Relaxed structures from a DFT study of Cu on Se's site in free-standing monolayer 2H-WSe2

They can include metastable forms and reference structures, such as a clean host or a free molecule. Learned potentials proposed many of the starting structures, and made any amorphous part.

A slab (CuSe71W36, charge -1, net moment 2 μB), relaxed in HSE06:
108
Lattice="19.7233 0 0 -9.8616 17.0809 0 0 0 19" pbc="T T F"
Se 0 1.898 7.795
Se 3.309 1.894 7.81
Se 16.415 1.893 7.811
Se -1.651 4.765 7.811
Se 1.651 4.767 7.81
Se -8.202 16.115 7.811
Se 8.204 16.114 7.811
Se 6.579 1.899 7.868
Se 9.862 1.899 7.881
Se 13.144 1.898 7.869
Se 4.933 4.746 7.869
Se 8.219 4.745 7.882
Se 11.504 4.745 7.882
Se 14.79 4.746 7.869
Se -3.29 7.595 7.869
Se 0 7.599 7.861
Se 3.291 7.596 7.868
Se 6.576 7.592 7.882
Se 9.862 7.591 7.887
Se 13.148 7.592 7.882
Se -4.931 10.438 7.882
Se -1.644 10.442 7.873
Se 1.645 10.442 7.873
Se 4.932 10.438 7.881
Se 8.218 10.437 7.882
Se 11.506 10.437 7.882
Se -6.572 13.28 7.868
Se -3.284 13.282 7.873
Se 0 13.285 7.877
Se 3.285 13.283 7.874
Se 6.573 13.28 7.869
Se 9.862 13.282 7.869
Se -4.924 16.128 7.861
Se -1.64 16.131 7.873
Se 1.64 16.131 7.874
Se 4.924 16.128 7.862
W 1.652 2.853 9.434
W 18.072 2.851 9.434
W 9.862 17.071 9.434
W 3.273 0.009 9.494
W 6.575 0 9.528
W 13.149 0 9.528
W 16.451 0.008 9.494
W 4.919 2.838 9.515
W 8.214 2.845 9.54
W 11.509 2.845 9.54
W 14.804 2.837 9.515
W -3.273 5.688 9.515
W 0 5.677 9.494
W 3.273 5.689 9.515
W 6.572 5.692 9.538
W 9.862 5.691 9.545
W 13.152 5.692 9.538
W -4.927 8.538 9.54
W -1.644 8.54 9.528
W 1.644 8.541 9.528
W 4.928 8.538 9.54
W 8.217 8.541 9.545
W 11.507 8.541 9.545
W -6.575 11.391 9.54
W -3.285 11.388 9.538
W 0 11.386 9.536
W 3.286 11.389 9.538
W 6.575 11.391 9.54
W 9.862 11.39 9.538
W -8.215 14.248 9.515
W -4.931 14.233 9.528
W -1.644 14.234 9.536
W 1.645 14.235 9.536
W 4.932 14.233 9.528
W 8.216 14.248 9.516
W 0 17.078 9.538
Cu 0.004 1.897 11.193
Se 3.224 1.897 11.156
Se 6.554 1.896 11.189
Se 9.862 1.896 11.199
Se 13.17 1.896 11.19
Se 16.498 1.896 11.156
Se -1.611 4.691 11.156
Se 1.611 4.692 11.156
Se 4.911 4.734 11.179
Se 8.212 4.741 11.202
Se 11.512 4.741 11.202
Se 14.812 4.733 11.18
Se -3.275 7.574 11.19
Se 0 7.567 11.172
Se 3.276 7.575 11.19
Se 6.569 7.588 11.202
Se 9.862 7.591 11.205
Se 13.155 7.588 11.202
Se -4.929 10.439 11.199
Se -1.642 10.432 11.196
Se 1.643 10.432 11.196
Se 4.93 10.439 11.199
Se 8.218 10.445 11.202
Se 11.505 10.445 11.202
Se -6.583 13.303 11.19
Se -3.291 13.289 11.196
Se 0 13.285 11.196
Se 3.292 13.29 11.196
Se 6.583 13.303 11.19
Se 9.862 13.307 11.18
Se -4.952 16.144 11.172
Se -1.65 16.133 11.196
Se 1.65 16.134 11.196
Se 4.953 16.144 11.172
Se -8.248 16.187 11.156
Se 8.248 16.186 11.157

A slab (CuSe71W36, charge -1), relaxed in HSE06:
108
Lattice="19.7233 0 0 -9.8616 17.0809 0 0 0 19" pbc="T T F"
Se -0.001 1.865 7.773
Se -1.649 4.78 7.81
Se 1.648 4.776 7.813
Se -8.192 16.08 7.797
Se 8.195 16.082 7.8
Se 3.237 1.914 7.869
Se 6.556 1.904 7.896
Se 9.861 1.904 7.91
Se 13.167 1.904 7.895
Se 16.484 1.915 7.867
Se 4.92 4.737 7.895
Se 8.212 4.738 7.912
Se 11.51 4.738 7.911
Se 14.802 4.738 7.894
Se -3.291 7.597 7.88
Se 0 7.634 7.852
Se 3.29 7.595 7.881
Se 6.571 7.579 7.9
Se 9.861 7.575 7.907
Se 13.152 7.58 7.899
Se -4.929 10.432 7.888
Se 4.929 10.432 7.889
Se 8.214 10.417 7.889
Se 11.509 10.417 7.889
Se -1.646 10.457 7.877
Se 1.647 10.457 7.877
Se -6.566 13.264 7.869
Se -3.285 13.291 7.881
Se 0.001 13.3 7.886
Se 3.286 13.291 7.882
Se 6.567 13.265 7.869
Se 9.862 13.252 7.859
Se -4.931 16.135 7.868
Se -1.645 16.144 7.894
Se 1.646 16.144 7.895
Se 4.933 16.136 7.869
W 9.866 17.019 9.403
W 6.559 0.003 9.548
W 13.165 0.004 9.548
W 4.892 2.842 9.543
W 14.83 2.843 9.542
W -1.508 2.934 9.461
W 1.503 2.929 9.465
W -3.259 5.692 9.534
W -0.001 5.719 9.491
W 3.258 5.69 9.536
W -1.643 8.556 9.531
W 1.643 8.555 9.531
W -3.287 11.395 9.544
W 0 11.398 9.541
W 3.288 11.395 9.544
W 6.573 11.381 9.546
W 9.862 11.371 9.54
W 13.15 11.381 9.545
W -4.936 14.236 9.533
W -1.647 14.241 9.548
W 1.648 14.241 9.548
W 4.937 14.236 9.533
W 8.22 14.223 9.507
W 11.505 14.223 9.507
W -6.616 17.054 9.5
W 6.618 17.057 9.5
W 9.862 0.002 9.56
W 8.202 2.84 9.568
W 11.521 2.84 9.568
W 6.559 5.687 9.564
W 9.861 5.683 9.571
W 13.164 5.688 9.563
W -4.926 8.538 9.552
W 4.925 8.537 9.553
W 8.213 8.529 9.561
W 11.509 8.529 9.56
Se 3.14 1.902 11.134
Se 16.583 1.906 11.134
Cu -0.005 1.783 11.223
Se 6.53 1.893 11.216
Se 9.862 1.896 11.224
Se 13.193 1.894 11.215
Se -1.573 4.744 11.191
Se 1.571 4.742 11.191
Se 4.892 4.731 11.208
Se 8.204 4.737 11.227
Se 11.519 4.738 11.227
Se 14.831 4.733 11.206
Se -3.268 7.587 11.199
Se 0 7.598 11.178
Se 3.268 7.586 11.2
Se 6.562 7.586 11.221
Se 9.862 7.586 11.224
Se 13.161 7.587 11.22
Se -4.927 10.441 11.207
Se -1.642 10.445 11.2
Se 1.643 10.445 11.201
Se 4.928 10.441 11.208
Se 8.217 10.437 11.21
Se 11.507 10.437 11.21
Se -6.586 13.295 11.191
Se -3.298 13.294 11.203
Se 0 13.292 11.206
Se 3.299 13.295 11.203
Se 6.588 13.296 11.192
Se 9.862 13.287 11.177
Se -4.971 16.142 11.185
Se -1.656 16.136 11.212
Se 1.657 16.137 11.212
Se 4.973 16.143 11.185
Se -8.266 16.153 11.156
Se 8.271 16.155 11.154

A slab (CuSe71W36, charge -1), relaxed in HSE06:
108
Lattice="19.7233 0 0 -9.8616 17.0809 0 0 0 19" pbc="T T F"
Se -0.027 1.914 7.774
Se 3.32 1.885 7.811
Se 16.38 1.902 7.798
Se -1.675 4.791 7.799
Se -8.191 16.11 7.811
Se 6.581 1.898 7.881
Se 9.856 1.899 7.888
Se 13.127 1.901 7.869
Se 1.634 4.694 7.867
Se 4.921 4.739 7.894
Se 8.207 4.747 7.899
Se 11.486 4.752 7.889
Se 14.764 4.761 7.859
Se -3.301 7.608 7.869
Se 0.003 7.588 7.868
Se 3.284 7.572 7.895
Se 6.567 7.59 7.911
Se 9.848 7.599 7.906
Se 13.133 7.605 7.889
Se -4.934 10.442 7.888
Se -1.637 10.436 7.881
Se 1.654 10.431 7.893
Se 4.937 10.434 7.909
Se 8.216 10.446 7.911
Se 11.497 10.447 7.899
Se -6.571 13.279 7.881
Se -3.272 13.273 7.877
Se 0.014 13.277 7.885
Se 3.299 13.28 7.893
Se 6.59 13.297 7.894
Se 9.861 13.297 7.894
Se -4.894 16.111 7.852
Se -1.626 16.125 7.877
Se 1.649 16.127 7.88
Se 4.935 16.131 7.868
Se 8.257 16.165 7.867
W 18.026 2.877 9.404
W 13.154 0.004 9.532
W 16.437 0.049 9.499
W 0.142 0.075 9.462
W 1.65 2.686 9.462
W 4.916 2.823 9.535
W 11.5 2.849 9.545
W 14.783 2.853 9.507
W -0.042 5.669 9.5
W 3.266 5.663 9.542
W 13.135 5.702 9.54
W 16.426 5.698 9.507
W -1.644 8.534 9.533
W 1.639 8.525 9.547
W 14.788 8.544 9.545
W -3.28 11.383 9.544
W 0.005 11.38 9.547
W -4.917 14.227 9.531
W -1.633 14.228 9.541
W 1.652 14.233 9.547
W 4.942 14.246 9.547
W -8.205 14.259 9.535
W 8.234 14.269 9.541
W -6.552 17.068 9.491
W -3.274 17.072 9.531
W 0.007 17.077 9.544
W 8.213 2.843 9.552
W 6.562 5.683 9.563
W 9.85 5.695 9.561
W 4.918 8.53 9.567
W 8.21 8.545 9.571
W 11.498 8.549 9.56
W -6.574 11.393 9.552
W 3.29 11.386 9.559
W 6.577 11.404 9.567
W 9.864 11.403 9.563
Se 1.577 4.614 11.133
Se 8.297 16.255 11.133
Se 3.25 1.837 11.191
Se 6.561 1.884 11.2
Se 9.863 1.893 11.208
Se 13.164 1.903 11.191
Se 16.481 1.93 11.155
Cu -0.096 1.952 11.221
Se -1.649 4.689 11.155
Se 4.901 4.718 11.207
Se 8.208 4.736 11.221
Se 11.504 4.744 11.21
Se 14.794 4.744 11.177
Se -3.284 7.575 11.191
Se -0.01 7.55 11.184
Se 3.262 7.555 11.215
Se 6.562 7.583 11.226
Se 9.857 7.594 11.224
Se 13.149 7.593 11.21
Se -4.926 10.44 11.208
Se -1.64 10.424 11.203
Se 1.642 10.424 11.211
Se 4.93 10.439 11.223
Se 8.219 10.453 11.226
Se 11.508 10.452 11.22
Se -6.569 13.304 11.2
Se -3.28 13.282 11.2
Se 0.007 13.281 11.205
Se 3.299 13.294 11.211
Se 6.593 13.325 11.214
Se 9.87 13.324 11.206
Se -4.925 16.128 11.178
Se -1.637 16.127 11.2
Se 1.658 16.136 11.202
Se -8.184 16.194 11.19
Se 4.961 16.162 11.183

A slab (CuSe71W36, charge -2, net moment 1 μB), relaxed in r2SCAN+rVV10:
108
Lattice="19.7951 0 0 -9.8975 17.143 0 0 0 19" pbc="T T F"
Se -0.004 1.891 7.808
Se 3.298 1.895 7.821
Se 16.496 1.902 7.82
Se -1.657 4.818 7.787
Se 1.647 4.801 7.799
Se 0 7.653 7.845
Se -8.211 16.144 7.785
Se 8.225 16.156 7.794
Se 6.594 1.905 7.874
Se 9.897 1.907 7.89
Se 13.199 1.906 7.872
Se 4.94 4.756 7.875
Se 8.243 4.757 7.892
Se 11.546 4.758 7.891
Se 14.848 4.763 7.869
Se -3.303 7.635 7.863
Se 3.299 7.626 7.867
Se 6.594 7.612 7.887
Se 9.895 7.61 7.893
Se 13.197 7.616 7.883
Se -4.946 10.475 7.877
Se -1.648 10.493 7.867
Se 1.652 10.491 7.869
Se 4.947 10.473 7.88
Se 8.244 10.464 7.881
Se 11.55 10.464 7.879
Se -6.586 13.315 7.858
Se -3.29 13.333 7.869
Se 0.003 13.342 7.876
Se 3.297 13.335 7.871
Se 6.592 13.319 7.86
Se 9.899 13.314 7.855
Se -4.936 16.184 7.854
Se -1.643 16.193 7.876
Se 1.649 16.194 7.877
Se 4.946 16.189 7.857
W -1.633 2.936 9.434
W 1.625 2.901 9.444
W 9.92 17.065 9.415
W 13.202 -0.001 9.532
W 4.922 2.84 9.522
W 14.869 2.847 9.516
W -3.276 5.723 9.512
W -0.011 5.732 9.485
W 3.27 5.714 9.518
W 6.585 5.707 9.547
W 13.205 5.712 9.544
W -4.945 8.573 9.541
W -1.648 8.588 9.523
W 1.647 8.585 9.525
W 4.942 8.569 9.544
W -6.595 11.425 9.538
W -3.295 11.434 9.537
W 0.002 11.436 9.536
W 3.298 11.434 9.539
W 6.597 11.427 9.54
W 9.899 11.421 9.534
W -8.234 14.286 9.501
W -4.943 14.282 9.524
W -1.648 14.289 9.539
W 1.654 14.29 9.54
W 4.95 14.286 9.526
W 8.243 14.289 9.502
W -6.619 17.119 9.489
W -3.3 17.139 9.533
W 0.002 17.141 9.547
W 6.626 17.134 9.491
W 8.239 2.85 9.551
W 11.555 2.852 9.55
W 9.895 5.707 9.557
W 8.242 8.565 9.552
W 11.55 8.566 9.55
Cu -0.023 1.851 11.027
Se 3.201 1.894 11.148
Se 16.596 1.913 11.142
Se 8.297 16.231 11.15
Se 6.566 1.897 11.2
Se 9.898 1.901 11.212
Se 13.231 1.901 11.198
Se -1.606 4.742 11.172
Se 1.591 4.73 11.167
Se 4.909 4.744 11.186
Se 8.234 4.754 11.214
Se 11.558 4.756 11.213
Se 14.88 4.751 11.181
Se -3.283 7.613 11.191
Se -0.002 7.615 11.173
Se 3.28 7.608 11.194
Se 6.585 7.611 11.212
Se 9.897 7.616 11.215
Se 13.207 7.614 11.21
Se -4.944 10.479 11.203
Se -1.647 10.479 11.199
Se 1.649 10.479 11.2
Se 4.946 10.478 11.205
Se 8.248 10.48 11.206
Se 11.548 10.48 11.205
Se -6.602 13.346 11.188
Se -3.302 13.339 11.2
Se 0.003 13.338 11.202
Se 3.308 13.341 11.201
Se 6.609 13.35 11.189
Se 9.9 13.349 11.168
Se -8.277 16.221 11.159
Se -4.973 16.196 11.174
Se -1.655 16.192 11.205
Se 1.661 16.194 11.206
Se 4.981 16.203 11.174

A slab (CuSe71W36, charge -2, net moment 3 μB), relaxed in r2SCAN+rVV10:
108
Lattice="19.7951 0 0 -9.8975 17.143 0 0 0 19" pbc="T T F"
Se 0 1.902 7.79
Se 3.32 1.9 7.81
Se 16.476 1.9 7.808
Se -1.657 4.784 7.801
Se 1.657 4.782 7.808
Se -8.233 16.172 7.801
Se 8.234 16.172 7.803
Se 6.603 1.906 7.868
Se 9.899 1.906 7.885
Se 13.192 1.905 7.867
Se 4.952 4.762 7.866
Se 8.249 4.761 7.886
Se 11.547 4.761 7.884
Se 14.845 4.762 7.869
Se -3.303 7.622 7.869
Se 0.001 7.627 7.861
Se 3.302 7.621 7.869
Se 6.599 7.619 7.886
Se 9.898 7.619 7.891
Se 13.196 7.619 7.886
Se -4.95 10.475 7.882
Se -1.651 10.479 7.875
Se 1.651 10.479 7.874
Se 4.951 10.476 7.884
Se 8.247 10.475 7.883
Se 11.548 10.474 7.885
Se -6.596 13.328 7.869
Se -3.296 13.329 7.876
Se 0 13.333 7.879
Se 3.297 13.33 7.877
Se 6.596 13.327 7.868
Se 9.898 13.331 7.871
Se -4.941 16.188 7.862
Se -1.646 16.189 7.874
Se 1.648 16.189 7.876
Se 4.943 16.187 7.863
W -1.653 2.868 9.432
W 1.652 2.86 9.434
W 9.9 17.128 9.433
W 3.278 0.004 9.492
W 6.6 0.004 9.53
W 13.199 0.005 9.53
W 16.518 0.007 9.492
W 4.938 2.85 9.516
W 14.859 2.844 9.515
W 8.24 2.852 9.543
W 11.557 2.855 9.543
W -3.28 5.704 9.515
W -0.004 5.693 9.491
W 3.287 5.705 9.516
W 6.591 5.708 9.541
W 9.9 5.711 9.549
W 13.2 5.709 9.541
W -4.943 8.569 9.543
W -1.649 8.569 9.529
W 1.652 8.571 9.529
W 4.942 8.568 9.543
W 8.248 8.575 9.549
W 11.548 8.572 9.549
W -6.597 11.434 9.543
W -3.3 11.426 9.541
W 0.002 11.426 9.539
W 3.297 11.426 9.541
W 6.602 11.434 9.543
W 9.896 11.429 9.541
W -8.243 14.307 9.515
W -4.951 14.286 9.53
W -1.65 14.287 9.539
W 1.65 14.286 9.539
W 4.954 14.285 9.53
W 8.242 14.304 9.515
W -0.001 17.138 9.541
Cu -0.003 1.901 11.105
Se 3.231 1.902 11.154
Se 6.575 1.903 11.194
Se 9.899 1.903 11.201
Se 13.221 1.903 11.195
Se 16.568 1.903 11.155
Se -1.615 4.705 11.16
Se 1.614 4.705 11.156
Se 4.927 4.749 11.185
Se 14.87 4.748 11.181
Se 8.241 4.757 11.205
Se 11.555 4.757 11.207
Se -3.286 7.598 11.191
Se 0.001 7.591 11.173
Se 3.286 7.598 11.193
Se 6.592 7.613 11.204
Se 9.898 7.619 11.21
Se 13.203 7.614 11.205
Se -4.948 10.476 11.204
Se -1.648 10.468 11.199
Se 1.649 10.468 11.2
Se 4.949 10.477 11.202
Se 8.248 10.484 11.208
Se 11.548 10.484 11.206
Se -3.304 13.336 11.198
Se 0 13.333 11.2
Se 3.305 13.337 11.198
Se -6.609 13.354 11.193
Se 6.61 13.353 11.194
Se 9.898 13.358 11.179
Se -8.28 16.247 11.161
Se -4.972 16.205 11.172
Se -1.657 16.192 11.2
Se 1.658 16.192 11.199
Se 4.974 16.205 11.172
Se 8.282 16.248 11.16

A slab (CuSe71W36, charge +1), relaxed in rev-vdW-DF2:
108
Lattice="19.8263 0 0 -9.9132 17.1701 0 0 0 19" pbc="T T F"
Se 0 1.908 7.722
Se 3.304 1.925 7.795
Se 13.218 1.915 7.85
Se 16.523 1.925 7.794
Se -1.667 4.76 7.795
Se 1.666 4.76 7.795
Se -3.31 7.627 7.85
Se 0 7.627 7.843
Se 3.31 7.627 7.85
Se -6.616 13.352 7.85
Se 6.615 13.351 7.849
Se 9.913 13.351 7.85
Se -8.276 16.208 7.795
Se -4.96 16.218 7.843
Se 4.96 16.218 7.843
Se 8.275 16.208 7.794
Se 6.608 1.915 7.85
Se 9.913 1.912 7.86
Se 4.96 4.771 7.85
Se 8.262 4.771 7.861
Se 11.564 4.772 7.861
Se 14.867 4.771 7.85
Se 6.611 7.631 7.861
Se 9.913 7.631 7.865
Se 13.215 7.631 7.861
Se -4.961 10.49 7.86
Se -1.655 10.491 7.852
Se 1.654 10.491 7.852
Se 4.96 10.49 7.86
Se 8.262 10.49 7.86
Se 11.564 10.49 7.861
Se -3.308 13.353 7.852
Se 0 13.354 7.854
Se 3.307 13.353 7.851
Se -1.653 16.219 7.852
Se 1.652 16.219 7.852
W -0.001 0.05 9.436
W -1.608 2.836 9.437
W 1.607 2.836 9.437
W 3.263 0.023 9.49
W 6.601 0.007 9.528
W 9.913 0.001 9.536
W 13.225 0.007 9.528
W 16.563 0.023 9.49
W 4.936 2.858 9.523
W 8.255 2.864 9.541
W 11.572 2.863 9.541
W 14.891 2.858 9.522
W -3.291 5.707 9.523
W 0 5.676 9.49
W 3.291 5.707 9.523
W 6.607 5.722 9.54
W 9.913 5.723 9.546
W 13.219 5.722 9.54
W -1.655 8.575 9.528
W 1.654 8.575 9.528
W 4.955 8.579 9.541
W 8.26 8.585 9.546
W 11.566 8.585 9.546
W 14.871 8.578 9.541
W -3.306 11.446 9.536
W 0 11.442 9.533
W 3.305 11.446 9.536
W 9.913 11.449 9.54
W 6.613 11.451 9.54
W 13.213 11.451 9.541
W -8.269 14.328 9.522
W -4.967 14.311 9.528
W -1.657 14.311 9.533
W 1.656 14.311 9.533
W 4.966 14.311 9.527
W 8.268 14.328 9.522
Se 3.23 1.907 11.174
Se 6.587 1.908 11.213
Se 9.913 1.907 11.219
Se 13.239 1.908 11.212
Se 16.597 1.906 11.174
Se -1.614 4.705 11.174
Se 1.613 4.706 11.174
Se 4.943 4.762 11.21
Se 8.257 4.767 11.226
Se 11.57 4.767 11.225
Se 14.883 4.762 11.21
Se -3.294 7.612 11.212
Se 0 7.592 11.189
Se 3.294 7.612 11.212
Se 6.605 7.628 11.225
Se 9.913 7.631 11.228
Se 13.221 7.628 11.226
Se -4.957 10.493 11.219
Se -1.651 10.483 11.213
Se 1.651 10.483 11.213
Se 4.956 10.493 11.219
Se 8.261 10.498 11.225
Se 11.565 10.498 11.225
Se -6.62 13.373 11.212
Se -3.312 13.36 11.213
Se 0 13.354 11.212
Se 3.312 13.36 11.213
Se 6.62 13.373 11.212
Se 9.913 13.37 11.209
Se -4.991 16.236 11.189
Se -1.661 16.22 11.213
Se 1.661 16.22 11.213
Se 4.991 16.236 11.188
Se -8.298 16.282 11.174
Se 8.297 16.281 11.173
Cu 0.001 1.903 11.278

A slab (CuSe161W81, charge +1), relaxed in r2SCAN+rVV10:
243
Lattice="29.6926 0 0 -14.8463 25.7145 0 0 0 19" pbc="T T F"
Se 0 1.905 7.73
Se 3.301 1.921 7.818
Se 26.391 1.921 7.818
Se -1.665 4.756 7.818
Se 1.665 4.756 7.818
Se -13.21 24.752 7.818
Se 13.209 24.752 7.817
Se 6.599 1.912 7.89
Se 9.898 1.909 7.917
Se 13.197 1.908 7.928
Se 16.496 1.908 7.928
Se 19.795 1.909 7.917
Se 23.094 1.912 7.89
Se 4.955 4.765 7.886
Se 8.252 4.765 7.912
Se 11.549 4.765 7.928
Se 14.846 4.765 7.934
Se 18.143 4.765 7.928
Se 21.44 4.765 7.912
Se 24.738 4.765 7.886
Se -3.306 7.616 7.89
Se 0 7.619 7.877
Se 3.306 7.616 7.89
Se 6.604 7.621 7.912
Se 9.901 7.621 7.928
Se 13.198 7.621 7.937
Se 16.495 7.621 7.937
Se 19.792 7.621 7.929
Se 23.089 7.621 7.912
Se -4.953 10.474 7.917
Se -1.652 10.476 7.903
Se 1.652 10.476 7.902
Se 4.952 10.474 7.916
Se 8.252 10.477 7.928
Se 11.549 10.476 7.937
Se 14.846 10.476 7.94
Se 18.143 10.476 7.937
Se 21.441 10.477 7.929
Se -6.602 13.332 7.928
Se -3.302 13.332 7.921
Se 0 13.333 7.917
Se 3.302 13.332 7.92
Se 6.601 13.332 7.927
Se 9.9 13.332 7.933
Se 13.198 13.331 7.937
Se 16.495 13.331 7.937
Se 19.793 13.332 7.934
Se -8.251 16.189 7.928
Se -4.951 16.189 7.926
Se -1.651 16.19 7.924
Se 1.65 16.19 7.924
Se 4.951 16.189 7.926
Se 8.251 16.189 7.927
Se 11.549 16.187 7.928
Se 14.846 16.186 7.928
Se 18.144 16.187 7.928
Se -9.901 19.045 7.917
Se -6.601 19.046 7.921
Se -3.3 19.047 7.924
Se 0 19.048 7.926
Se 3.3 19.047 7.924
Se 6.6 19.046 7.92
Se 9.901 19.045 7.916
Se 13.198 19.042 7.912
Se 16.495 19.042 7.912
Se -11.553 21.901 7.89
Se -8.249 21.903 7.903
Se -4.949 21.905 7.917
Se -1.65 21.906 7.924
Se 1.649 21.906 7.924
Se 4.949 21.905 7.917
Se 8.249 21.902 7.902
Se 11.553 21.901 7.89
Se 14.846 21.898 7.886
Se -9.897 24.762 7.877
Se -6.597 24.764 7.903
Se -3.299 24.765 7.921
Se 0 24.765 7.926
Se 3.299 24.765 7.92
Se 6.597 24.764 7.902
Se 9.897 24.762 7.877
W 0 0.058 9.434
W -1.599 2.828 9.434
W 1.599 2.828 9.434
W 3.257 0.024 9.499
W 26.435 0.024 9.499
W 4.922 2.854 9.538
W 24.771 2.854 9.538
W -3.283 5.692 9.538
W 0 5.666 9.499
W 3.283 5.693 9.538
W -13.208 22.882 9.538
W 13.207 22.882 9.538
W 6.585 0.008 9.552
W 9.888 0.003 9.578
W 13.194 0.002 9.59
W 16.499 0.002 9.59
W 19.804 0.002 9.578
W 23.108 0.008 9.552
W 8.235 2.858 9.573
W 11.542 2.858 9.59
W 14.846 2.858 9.595
W 18.151 2.858 9.59
W 21.458 2.858 9.573
W 6.592 5.71 9.569
W 9.893 5.713 9.589
W 13.195 5.714 9.599
W 16.497 5.714 9.599
W 19.8 5.713 9.589
W 23.101 5.71 9.569
W -4.943 8.559 9.573
W -1.65 8.555 9.552
W 1.65 8.555 9.552
W 4.943 8.559 9.572
W 8.245 8.568 9.589
W 11.546 8.571 9.6
W 14.846 8.571 9.604
W 18.147 8.571 9.6
W 21.448 8.568 9.589
W -6.597 11.423 9.59
W -3.297 11.42 9.578
W 0 11.417 9.571
W 3.297 11.42 9.578
W 6.597 11.423 9.589
W 9.897 11.427 9.599
W 13.196 11.429 9.604
W 16.496 11.429 9.604
W 19.796 11.427 9.599
W -8.249 14.285 9.596
W -4.949 14.282 9.59
W -1.65 14.28 9.585
W 1.65 14.28 9.585
W 4.949 14.282 9.59
W 8.249 14.285 9.595
W 11.548 14.287 9.599
W 14.846 14.288 9.6
W 18.145 14.287 9.599
W -9.901 17.147 9.59
W -6.602 17.144 9.59
W -3.301 17.142 9.59
W 0 17.141 9.589
W 3.301 17.142 9.59
W 6.602 17.144 9.59
W 9.901 17.147 9.589
W 13.198 17.148 9.589
W 16.495 17.148 9.589
W -11.555 20.011 9.573
W -8.255 20.007 9.578
W -4.954 20.003 9.585
W -1.651 20.001 9.59
W 1.651 20.001 9.589
W 4.953 20.003 9.585
W 8.255 20.007 9.578
W 11.555 20.011 9.572
W 14.846 20.008 9.569
W -9.912 22.865 9.552
W -6.608 22.863 9.571
W -3.304 22.86 9.585
W 0 22.859 9.59
W 3.304 22.86 9.585
W 6.608 22.863 9.571
W 9.912 22.865 9.552
Se 3.209 1.903 11.164
Se 6.563 1.906 11.219
Se 9.88 1.905 11.244
Se 19.812 1.905 11.245
Se 23.13 1.906 11.219
Se 26.484 1.902 11.164
Se -1.603 4.685 11.164
Se 1.603 4.685 11.164
Se 4.925 4.748 11.213
Se 24.767 4.748 11.213
Se 8.232 4.757 11.243
Se 21.46 4.757 11.243
Se -3.282 7.587 11.22
Se 0 7.568 11.192
Se 3.282 7.588 11.219
Se 6.586 7.608 11.243
Se 23.107 7.608 11.243
Se -4.941 10.461 11.245
Se -1.645 10.452 11.232
Se 1.645 10.452 11.232
Se 4.941 10.461 11.244
Se -3.297 13.322 11.249
Se 0 13.319 11.245
Se 3.297 13.322 11.249
Se -9.907 19.063 11.245
Se -6.607 19.056 11.249
Se 6.607 19.055 11.249
Se 9.906 19.062 11.244
Se 13.2 19.064 11.243
Se 16.492 19.064 11.243
Se -11.566 21.936 11.22
Se -8.267 21.921 11.232
Se -4.961 21.912 11.245
Se 4.961 21.912 11.244
Se 8.267 21.921 11.231
Se 11.566 21.935 11.219
Se 14.846 21.932 11.213
Se -13.24 24.841 11.164
Se -9.942 24.788 11.192
Se -6.622 24.77 11.232
Se -3.31 24.765 11.249
Se 3.31 24.765 11.249
Se 6.622 24.77 11.231
Se 9.942 24.788 11.191
Se 13.24 24.841 11.164
Cu 0 1.905 11.262
Se 13.191 1.905 11.257
Se 16.501 1.905 11.257
Se 11.539 4.76 11.258
Se 14.846 4.76 11.263
Se 18.153 4.759 11.258
Se 9.89 7.615 11.258
Se 13.194 7.617 11.267
Se 16.498 7.617 11.267
Se 19.803 7.614 11.259
Se 8.242 10.471 11.258
Se 11.544 10.475 11.267
Se 14.846 10.476 11.27
Se 18.149 10.475 11.267
Se 21.451 10.471 11.258
Se -6.596 13.329 11.257
Se 6.596 13.329 11.256
Se 9.896 13.334 11.263
Se 13.196 13.337 11.267
Se 16.496 13.337 11.267
Se 19.797 13.334 11.263
Se -8.251 16.195 11.257
Se -4.95 16.19 11.255
Se -1.65 16.186 11.253
Se 1.65 16.186 11.253
Se 4.95 16.19 11.254
Se 8.251 16.195 11.256
Se 11.549 16.199 11.258
Se 14.846 16.2 11.258
Se 18.143 16.199 11.258
Se -3.304 19.05 11.253
Se 0 19.048 11.254
Se 3.304 19.05 11.252
Se -1.654 21.908 11.253
Se 1.654 21.908 11.252
Se 0 24.764 11.254
